Relaxed surfaces of SnZnIn2O6 (R3)

Miller indices refer to the conventional cell with roughly a = 5.4 Å, c = 14.3 Å. A slab's termination, or an adsorbate's site, needn't be the most stable one. Unless it was free, the lattice is the bulk crystal's, which may come from another functional.

A (11-20) slab (8 In, 24 O, 4 Sn and 4 Zn atoms), relaxed in r2SCAN+rVV10 with the first 16 atoms held:
40
Lattice="5.6729 0 0 0.5518 7.8057 0 0 0 24.5878" pbc="T T F"
Sn 1.752 1.149 10.896
Zn 4.324 2.837 10.896
In 1.972 5.016 10.896
In 4.525 6.69 10.896
O 3.672 0.799 11.692
O 2.186 3.063 11.664
O 6.055 5.814 12.028
O 3.26 5.805 12.56
O 0.9 0.756 12.72
O 4.992 3.165 12.799
In 4.532 1.113 13.591
In 1.412 2.787 13.591
Sn 4.864 5.052 13.591
Zn 1.763 6.74 13.591
O 1.111 4.702 14.387
O 5.299 6.966 14.359
O 3.241 5.618 7.236
O 0.916 0.764 7.462
O 5.042 3.116 7.46
Zn 2.153 6.885 8.111
In 1.377 2.745 8.156
In 4.673 1.098 8.277
Sn 4.752 4.959 8.26
O 1.069 4.69 8.915
O 5.204 6.918 8.907
O 2.964 1.898 9.25
O 0.154 1.926 9.945
O 3.995 4.637 10.115
O 2.433 7.068 10.129
O 2.961 1.916 14.637
O 0.172 1.908 15.369
O 4.015 4.7 15.475
O 2.432 7.061 15.562
Zn 4.227 2.795 16.224
Sn 1.907 1.188 16.255
In 1.888 4.958 16.319
In 4.726 6.687 16.378
O 2.365 3.041 17.008
O 3.665 0.736 17.099
O 0.445 5.748 17.466

A (10-10) slab (14 In, 42 O, 7 Sn and 7 Zn atoms), relaxed in r2SCAN+rVV10 with the first 30 atoms held:
70
Lattice="5.3899 0 0 0 14.2296 0 0 0 24.0796" pbc="T T F"
O 3.463 12.995 10.282
O 1.903 5.91 10.383
O 1.664 10.653 10.43
Sn 0 2.095 10.476
O 3.827 3.508 10.46
Zn 0 5.171 10.476
In 0 9.143 10.476
In 0 12.196 10.476
O 1.823 1.167 10.614
O 3.491 8.252 10.686
O 0.768 3.508 11.838
O 4.598 10.653 11.939
O 4.359 1.167 11.986
In 2.695 2.71 12.032
Sn 2.695 6.839 12.032
O 1.132 8.252 12.016
Zn 2.695 9.915 12.032
In 2.695 13.886 12.032
O 4.518 5.91 12.17
O 0.796 12.995 12.242
O 3.463 8.252 13.394
O 1.903 1.167 13.495
O 1.664 5.91 13.542
Zn 0 0.428 13.588
In 0 4.4 13.588
In 0 7.453 13.588
Sn 0 11.582 13.588
O 3.827 12.995 13.571
O 1.823 10.653 13.726
O 3.491 3.508 13.798
O 0.708 1.156 6.413
O 4.398 4.549 7.089
O 4.283 8 7.059
In 5.371 2.798 7.298
O 1.874 5.984 7.479
In 5.23 13.902 7.463
Sn 5.351 6.376 7.606
Zn 0.155 9.517 7.607
O 1.993 10.081 7.563
O 3.398 13.06 7.585
In 2.79 7.856 8.656
O 4.472 1.304 8.776
Sn 2.677 11.498 8.775
In 2.748 4.599 8.923
O 0.753 8.027 8.866
O 1.109 13.009 8.851
O 0.99 3.387 9.038
O 4.534 10.618 8.999
Zn 2.747 0.232 9.068
O 4.241 6.098 9.207
Zn 2.727 4.981 14.979
O 4.436 5.939 15.013
O 0.844 13.013 14.98
O 4.431 1.232 15.145
O 1.182 3.653 15.105
O 4.375 10.602 15.065
Sn 2.633 2.081 15.238
In 2.75 9.122 15.204
In 2.74 12.159 15.393
O 1.035 7.858 15.468
O 3.421 3.49 16.527
Zn 0.12 9.845 16.46
O 1.861 10.487 16.526
In 5.294 14.108 16.496
Sn 5.216 6.75 16.658
O 1.243 1.504 16.785
In 0.038 3.302 16.805
O 4.165 8.401 16.873
O 3.655 13.108 16.98
O 0.46 5.224 17.632

A (11-20) slab (12 In, 36 O, 6 Sn and 6 Zn atoms), relaxed in r2SCAN+rVV10 with the first 22 atoms held:
60
Lattice="5.6729 0 0 0.5518 7.8057 0 0 0 29.9778" pbc="T T F"
O 6.055 5.814 12.028
O 3.26 5.805 12.56
O 0.9 0.756 12.72
O 4.992 3.165 12.799
In 4.532 1.113 13.591
In 1.412 2.787 13.591
Sn 4.864 5.052 13.591
Zn 1.763 6.74 13.591
O 1.111 4.702 14.387
O 5.299 6.966 14.359
O 2.942 1.911 14.723
O 0.147 1.903 15.255
O 4.012 4.658 15.415
O 2.432 7.068 15.494
Sn 1.752 1.149 16.286
Zn 4.324 2.837 16.286
In 1.972 5.016 16.286
In 4.525 6.69 16.286
O 3.672 0.799 17.082
O 2.186 3.063 17.054
O 6.055 5.814 17.418
O 3.26 5.805 17.95
O 3.246 5.684 7.213
O 0.844 0.76 7.435
O 4.981 3.116 7.464
In 1.319 2.722 8.134
Zn 2.12 6.909 8.092
In 4.624 1.089 8.301
Sn 4.716 4.966 8.251
O 1.051 4.687 8.853
O 5.206 6.907 8.938
O 2.906 1.88 9.225
O 5.8 1.932 9.951
O 3.965 4.628 10.106
O 2.415 7.068 10.118
In 1.909 5.014 10.812
Sn 1.744 1.154 10.894
In 4.497 6.678 10.91
Zn 4.303 2.844 10.952
O 2.173 3.071 11.64
O 3.667 0.817 11.67
O 0.919 0.754 18.129
O 4.994 3.168 18.217
In 4.58 1.078 18.953
In 1.403 2.806 18.964
Sn 4.859 5.076 19.01
Zn 1.788 6.721 19.048
O 1.12 4.708 19.75
O 5.337 6.969 19.762
O 2.981 1.908 19.993
O 0.195 1.908 20.754
O 4.023 4.711 20.877
O 2.454 7.054 20.975
Sn 1.936 1.199 21.62
Zn 4.248 2.788 21.587
In 1.894 4.945 21.702
In 4.745 6.696 21.789
O 2.391 3.041 22.385
O 3.687 0.749 22.481
O 0.454 5.725 22.857
